Relaxed structures: P63/mmc Zr(0001) on P4/mmm FePt(001)

5 cells of Zr(0001) on 6 of FePt(001), with [1-100] along [100]; the film is strained by +1.1% and −2.7% in the plane and +0.4% along its normal. The learned potential PET-MAD placed the film on the substrate, for up to three pairs of terminations. DFT then relaxed up to 6 Å on each side of the interface, with the rest of the substrate held and the rest of the film rigid, and the same atoms of each slab alone.

The interface (Fe24Pt24Zr25), relaxed in r2SCAN+rVV10:
73
Lattice="-5.4544 0 0 -2.7272 -8.1816 0 0 0 38.4" pbc="T T F"
Pt -6.818 -6.818 6.519
Pt -4.091 -6.818 6.519
Pt -4.091 -4.091 6.519
Pt -1.364 -4.091 6.519
Pt -4.091 -1.364 6.519
Pt -1.364 -1.364 6.519
Fe -5.454 -5.454 8.374
Fe -2.727 -5.454 8.374
Fe -5.454 -2.727 8.374
Fe -2.727 -2.727 8.374
Fe -2.727 0 8.374
Fe 0 0 8.374
Pt -6.818 -6.818 10.228
Pt -4.091 -6.818 10.228
Pt -4.091 -4.091 10.228
Pt -1.364 -4.091 10.228
Pt -4.091 -1.364 10.228
Pt -1.364 -1.364 10.228
Fe -5.454 -5.454 12.083
Fe -2.727 -5.454 12.083
Fe -5.454 -2.727 12.083
Fe -2.727 -2.727 12.083
Fe -2.727 0 12.083
Fe 0 0 12.083
Pt -6.818 -6.818 13.937
Pt -4.091 -6.818 13.937
Pt -4.091 -4.091 13.937
Pt -1.364 -4.091 13.937
Pt -4.091 -1.364 13.937
Pt -1.364 -1.364 13.937
Fe -5.438 -5.451 15.788
Fe -2.743 -5.455 15.791
Fe -5.455 -2.727 15.787
Fe -2.725 -2.728 15.79
Fe -2.709 -0.001 15.789
Fe -0.018 -0.002 15.79
Pt -6.815 -6.817 17.593
Pt -1.361 -4.08 17.625
Pt -4.09 -1.375 17.613
Pt -4.092 -6.819 17.701
Pt -4.09 -4.094 17.676
Pt -1.363 -1.363 17.687
Fe -5.398 0 19.447
Fe -2.677 -5.451 19.451
Fe -5.494 -5.443 19.462
Fe -5.453 -2.725 19.485
Fe -2.734 -2.732 19.484
Fe -2.778 -0.014 19.455
Zr -6.821 -6.801 21.572
Zr -1.352 -3.631 21.645
Zr -4.082 -1.79 21.64
Zr -4.071 -5.049 21.679
Zr -1.345 -0.356 21.677
Zr -4.965 -6.798 24.178
Zr -2.219 -5.177 24.239
Zr -4.958 -3.504 24.225
Zr -2.232 -1.911 24.22
Zr -4.948 -0.238 24.236
Zr -6.865 -6.795 26.802
Zr -4.137 -5.158 26.802
Zr -1.41 -3.522 26.802
Zr -4.137 -1.886 26.802
Zr -1.41 -0.249 26.802
Zr -4.984 -6.801 29.418
Zr -2.257 -5.165 29.418
Zr -4.984 -3.528 29.418
Zr -2.257 -1.892 29.418
Zr -4.984 -0.256 29.418
Zr -6.898 -6.806 31.852
Zr -4.171 -5.17 31.852
Zr -1.444 -3.534 31.852
Zr -4.171 -1.897 31.852
Zr -1.444 -0.261 31.852

The strained slab of P63/mmc Zr(0001) alone (Zr25), relaxed in r2SCAN+rVV10:
25
Lattice="-5.4544 0 0 -2.7272 -8.1816 0 0 0 24" pbc="T T F"
Zr -6.814 -6.812 6.924
Zr -4.08 -5.173 6.921
Zr -1.356 -3.541 6.923
Zr -4.084 -1.901 6.923
Zr -1.353 -0.267 6.922
Zr -4.883 -6.813 9.35
Zr -2.156 -5.177 9.353
Zr -4.883 -3.541 9.351
Zr -2.155 -1.904 9.351
Zr -4.883 -0.268 9.353
Zr -6.828 -6.801 12.005
Zr -4.1 -5.164 12.005
Zr -1.373 -3.528 12.005
Zr -4.1 -1.891 12.005
Zr -1.373 -0.255 12.005
Zr -4.947 -6.807 14.621
Zr -2.22 -5.17 14.621
Zr -4.947 -3.534 14.621
Zr -2.22 -1.898 14.621
Zr -4.947 -0.262 14.621
Zr -6.861 -6.812 17.055
Zr -4.134 -5.176 17.055
Zr -1.407 -3.539 17.055
Zr -4.134 -1.903 17.055
Zr -1.407 -0.267 17.055

The interface (Fe24Pt24Zr25), relaxed in r2SCAN+rVV10:
73
Lattice="-5.4544 0 0 -2.7272 -8.1816 0 0 0 40.32" pbc="T T F"
Fe -5.454 -5.454 7.455
Fe -2.727 -5.454 7.455
Fe -5.454 -2.727 7.455
Fe -2.727 -2.727 7.455
Fe -2.727 0 7.455
Fe 0 0 7.455
Pt -6.818 -6.818 9.309
Pt -4.091 -6.818 9.309
Pt -4.091 -4.091 9.309
Pt -1.364 -4.091 9.309
Pt -4.091 -1.364 9.309
Pt -1.364 -1.364 9.309
Fe -5.454 -5.454 11.164
Fe -2.727 -5.454 11.164
Fe -5.454 -2.727 11.164
Fe -2.727 -2.727 11.164
Fe -2.727 0 11.164
Fe 0 0 11.164
Pt -6.818 -6.818 13.018
Pt -4.091 -6.818 13.018
Pt -4.091 -4.091 13.018
Pt -1.364 -4.091 13.018
Pt -4.091 -1.364 13.018
Pt -1.364 -1.364 13.018
Fe -5.454 -5.454 14.873
Fe -2.727 -5.454 14.873
Fe -5.454 -2.727 14.873
Fe -2.727 -2.727 14.873
Fe -2.727 0 14.873
Fe 0 0 14.873
Pt -6.816 -6.817 16.718
Pt -4.094 -6.815 16.731
Pt -6.816 -4.093 16.719
Pt -4.093 -4.093 16.733
Pt -4.091 -1.365 16.727
Pt -1.364 -1.362 16.725
Fe -2.722 -8.162 18.548
Fe -2.717 -2.744 18.548
Fe -5.463 -8.175 18.564
Fe -5.47 -5.457 18.583
Fe -2.71 -5.457 18.553
Fe -5.467 -2.732 18.562
Pt -6.835 -6.827 20.449
Pt -4.088 -6.809 20.405
Pt -4.088 -4.101 20.398
Pt -1.378 -4.084 20.445
Pt -4.101 -1.379 20.383
Pt -1.372 -1.349 20.384
Zr -2.725 -5.431 22.543
Zr -2.709 -2.237 22.587
Zr -5.439 -0.442 22.579
Zr -5.419 -7.124 22.704
Zr -5.419 -3.724 22.697
Zr -3.52 -7.048 25.175
Zr -6.313 -5.43 25.154
Zr -3.523 -3.817 25.172
Zr -0.843 -2.107 25.166
Zr -3.572 -0.577 25.162
Zr -5.466 -7.061 27.779
Zr -2.739 -5.425 27.779
Zr -5.466 -3.788 27.779
Zr -2.739 -2.152 27.779
Zr -5.466 -0.516 27.779
Zr -3.586 -7.067 30.395
Zr -6.313 -5.431 30.395
Zr -3.586 -3.795 30.395
Zr -0.858 -2.158 30.395
Zr -3.586 -0.522 30.395
Zr -5.5 -7.073 32.829
Zr -2.772 -5.436 32.829
Zr -5.5 -3.8 32.829
Zr -2.772 -2.164 32.829
Zr -5.5 -0.527 32.829
